Relaxed structures: monolayer MoSSe (Se side down) on Pb(111)

The learned potential PET-MAD placed the sheet on the contact. DFT then relaxed the sheet and the contact's outer planes.

The sheet on a slab of the contact (Mo19Pb64S19Se19), relaxed in r2SCAN+rVV10:
121
Lattice="-1.6183 -14.0151 0 11.3283 -8.4091 0 0 0 29.2728" pbc="T T F"
Pb 7.282 -16.818 7.092
Pb 4.45 -14.716 7.092
Pb 7.687 -13.314 7.092
Pb 1.618 -12.614 7.092
Pb 4.855 -11.212 7.092
Pb -1.214 -10.511 7.092
Pb 8.092 -9.811 7.092
Pb 2.023 -9.11 7.092
Pb 5.26 -7.708 7.092
Pb -0.809 -7.008 7.092
Pb 8.496 -6.307 7.092
Pb 2.427 -5.606 7.092
Pb 5.664 -4.204 7.092
Pb -0.405 -3.504 7.092
Pb 2.832 -2.102 7.092
Pb 0 0 7.092
Pb 8.092 -18.687 9.82
Pb 5.26 -16.585 9.82
Pb 8.496 -15.183 9.82
Pb 2.428 -14.482 9.82
Pb 5.664 -13.081 9.82
Pb -0.405 -12.38 9.82
Pb 8.901 -11.679 9.82
Pb 2.832 -10.979 9.82
Pb 6.069 -9.577 9.82
Pb 0 -8.876 9.82
Pb 9.305 -8.175 9.82
Pb 3.237 -7.475 9.82
Pb 6.473 -6.073 9.82
Pb 0.405 -5.372 9.82
Pb 3.641 -3.971 9.82
Pb 0.809 -1.869 9.82
Pb 8.901 -20.555 12.803
Pb 6.069 -18.453 12.803
Pb 9.305 -17.052 12.803
Pb 3.237 -16.351 12.803
Pb 6.473 -14.949 12.803
Pb 0.405 -14.249 12.803
Pb 9.71 -13.548 12.803
Pb 3.641 -12.847 12.803
Pb 6.878 -11.446 12.803
Pb 0.809 -10.745 12.803
Pb 10.115 -10.044 12.803
Pb 4.046 -9.343 12.803
Pb 7.282 -7.942 12.803
Pb 1.214 -7.241 12.803
Pb 4.45 -5.84 12.803
Pb 1.618 -3.737 12.803
Pb 6.885 -20.304 15.556
Pb 7.267 -16.822 15.556
Pb 4.44 -14.709 15.559
Pb 7.702 -13.319 15.56
Pb 1.635 -12.625 15.555
Pb 10.914 -11.913 15.554
Pb 4.852 -11.192 15.555
Pb -1.211 -10.501 15.556
Pb 8.083 -9.813 15.556
Pb 2 -9.12 15.557
Pb 11.322 -8.414 15.563
Pb 5.271 -7.721 15.559
Pb -0.799 -7.01 15.554
Pb 2.429 -5.586 15.561
Pb 5.664 -4.217 15.555
Pb 2.833 -2.102 15.556
Se 6.25 -18.58 18.982
Se 9.485 -18.579 18.991
Se 1.396 -15.776 18.994
Se 4.631 -15.78 18.987
Se 7.869 -15.776 18.986
Se -0.223 -12.974 18.983
Se 3.016 -12.974 18.984
Se 6.249 -12.974 18.983
Se 9.487 -12.976 18.983
Se 1.394 -10.174 18.985
Se 4.631 -10.168 18.987
Se 7.867 -10.173 18.993
Se 11.104 -10.171 18.983
Se -0.221 -7.369 18.991
Se 3.014 -7.368 18.982
Se 6.253 -7.368 18.987
Se 9.488 -7.368 18.984
Se 1.395 -4.563 18.984
Se 4.63 -4.566 18.986
Mo 9.487 -20.45 20.681
Mo 4.632 -17.648 20.683
Mo 7.866 -17.645 20.683
Mo -0.226 -14.842 20.682
Mo 3.016 -14.841 20.684
Mo 6.25 -14.842 20.681
Mo 9.488 -14.842 20.683
Mo 1.396 -12.041 20.683
Mo 4.632 -12.039 20.683
Mo 7.869 -12.043 20.683
Mo -0.222 -9.238 20.684
Mo 3.012 -9.236 20.682
Mo 6.249 -9.236 20.684
Mo 9.488 -9.236 20.682
Mo 1.398 -6.432 20.682
Mo 4.632 -6.435 20.681
Mo 7.871 -6.432 20.683
Mo -0.224 -3.63 20.682
Mo 3.013 -3.632 20.683
S 6.25 -18.58 22.206
S 9.485 -18.581 22.204
S 1.395 -15.776 22.204
S 4.633 -15.778 22.205
S 7.868 -15.776 22.204
S -0.223 -12.974 22.204
S 3.015 -12.973 22.206
S 6.25 -12.975 22.204
S 9.488 -12.975 22.205
S 1.395 -10.173 22.205
S 4.63 -10.17 22.205
S 7.869 -10.172 22.204
S 11.105 -10.171 22.205
S -0.221 -7.367 22.205
S 3.014 -7.368 22.204
S 6.251 -7.367 22.204
S 9.488 -7.368 22.204
S 1.394 -4.564 22.205
S 4.632 -4.567 22.205

The sheet on a slab of the contact (Mo19Pb80S19Se19), relaxed in r2SCAN+rVV10:
137
Lattice="-1.6183 -14.0151 0 11.3283 -8.4091 0 0 0 32.0464" pbc="T T F"
Pb 8.901 -20.555 7.277
Pb 6.069 -18.453 7.277
Pb 9.305 -17.052 7.277
Pb 3.237 -16.351 7.277
Pb 6.473 -14.949 7.277
Pb 0.405 -14.249 7.277
Pb 9.71 -13.548 7.277
Pb 3.641 -12.847 7.277
Pb 6.878 -11.446 7.277
Pb 0.809 -10.745 7.277
Pb 10.115 -10.044 7.277
Pb 4.046 -9.343 7.277
Pb 7.282 -7.942 7.277
Pb 1.214 -7.241 7.277
Pb 4.45 -5.84 7.277
Pb 1.618 -3.737 7.277
Pb 7.282 -16.818 9.923
Pb 4.45 -14.716 9.923
Pb 7.687 -13.314 9.923
Pb 1.618 -12.614 9.923
Pb 4.855 -11.212 9.923
Pb -1.214 -10.511 9.923
Pb 8.092 -9.811 9.923
Pb 2.023 -9.11 9.923
Pb 5.26 -7.708 9.923
Pb -0.809 -7.008 9.923
Pb 8.496 -6.307 9.923
Pb 2.427 -5.606 9.923
Pb 5.664 -4.204 9.923
Pb -0.405 -3.504 9.923
Pb 2.832 -2.102 9.923
Pb 0 0 9.923
Pb 8.092 -18.687 12.816
Pb 5.26 -16.585 12.816
Pb 8.496 -15.183 12.816
Pb 2.428 -14.482 12.816
Pb 5.664 -13.081 12.816
Pb -0.405 -12.38 12.816
Pb 8.901 -11.679 12.816
Pb 2.832 -10.979 12.816
Pb 6.069 -9.577 12.816
Pb 0 -8.876 12.816
Pb 9.305 -8.175 12.816
Pb 3.237 -7.475 12.816
Pb 6.473 -6.073 12.816
Pb 0.405 -5.372 12.816
Pb 3.641 -3.971 12.816
Pb 0.809 -1.869 12.816
Pb 8.901 -20.555 15.642
Pb 6.069 -18.453 15.642
Pb 9.305 -17.052 15.642
Pb 3.237 -16.351 15.642
Pb 6.473 -14.949 15.642
Pb 0.405 -14.249 15.642
Pb 9.71 -13.548 15.642
Pb 3.641 -12.847 15.642
Pb 6.878 -11.446 15.642
Pb 0.809 -10.745 15.642
Pb 10.115 -10.044 15.642
Pb 4.046 -9.343 15.642
Pb 7.282 -7.942 15.642
Pb 1.214 -7.241 15.642
Pb 4.45 -5.84 15.642
Pb 1.618 -3.737 15.642
Pb 9.707 -22.415 18.328
Pb 6.889 -20.319 18.322
Pb 10.106 -18.917 18.32
Pb 7.271 -16.824 18.327
Pb 4.456 -14.709 18.32
Pb 7.689 -13.3 18.329
Pb 1.632 -12.617 18.328
Pb 4.851 -11.22 18.322
Pb 8.091 -9.806 18.319
Pb 2.024 -9.115 18.32
Pb 5.259 -7.71 18.335
Pb -0.799 -7.015 18.327
Pb 2.421 -5.597 18.322
Pb 5.664 -4.206 18.32
Pb -0.402 -3.513 18.32
Pb 2.825 -2.113 18.326
Se 8.414 -20.799 21.642
Se 6.791 -18 21.645
Se 10.029 -17.991 21.649
Se 1.941 -15.191 21.645
Se 8.412 -15.193 21.639
Se 0.318 -12.389 21.643
Se 3.557 -12.391 21.641
Se 6.792 -12.386 21.644
Se 10.027 -12.393 21.648
Se 5.174 -9.586 21.641
Se 0.325 -6.784 21.646
Se 3.558 -6.784 21.641
Se 6.794 -6.785 21.641
Se 1.937 -3.98 21.641
Se 0.32 -1.181 21.645
Se 5.179 -15.195 21.65
Se 1.938 -9.59 21.656
Se 8.415 -9.585 21.657
Se 5.172 -3.979 21.655
Mo 6.794 -19.867 23.342
Mo 5.177 -17.063 23.344
Mo 8.408 -17.06 23.341
Mo 0.32 -14.258 23.339
Mo 3.558 -14.258 23.342
Mo 6.797 -14.256 23.341
Mo 10.03 -14.262 23.341
Mo -1.299 -11.455 23.342
Mo 1.939 -11.462 23.343
Mo 5.173 -11.454 23.343
Mo 8.41 -11.458 23.344
Mo 0.319 -8.65 23.345
Mo 3.559 -8.651 23.341
Mo 6.79 -8.651 23.342
Mo 10.035 -8.649 23.343
Mo 5.176 -5.853 23.341
Mo 1.942 -5.848 23.343
Mo 0.32 -3.048 23.343
Mo 3.552 -3.044 23.343
S 8.413 -20.798 24.866
S 6.794 -17.998 24.866
S 10.028 -17.994 24.865
S 1.938 -15.191 24.864
S 5.178 -15.192 24.864
S 8.412 -15.193 24.865
S 0.319 -12.391 24.864
S 3.558 -12.391 24.866
S 6.792 -12.389 24.866
S 10.03 -12.393 24.865
S 1.94 -9.589 24.864
S 5.174 -9.586 24.865
S 8.412 -9.585 24.864
S 0.322 -6.782 24.866
S 3.558 -6.784 24.865
S 6.794 -6.784 24.865
S 1.937 -3.981 24.867
S 5.173 -3.982 24.864
S 0.322 -1.179 24.865
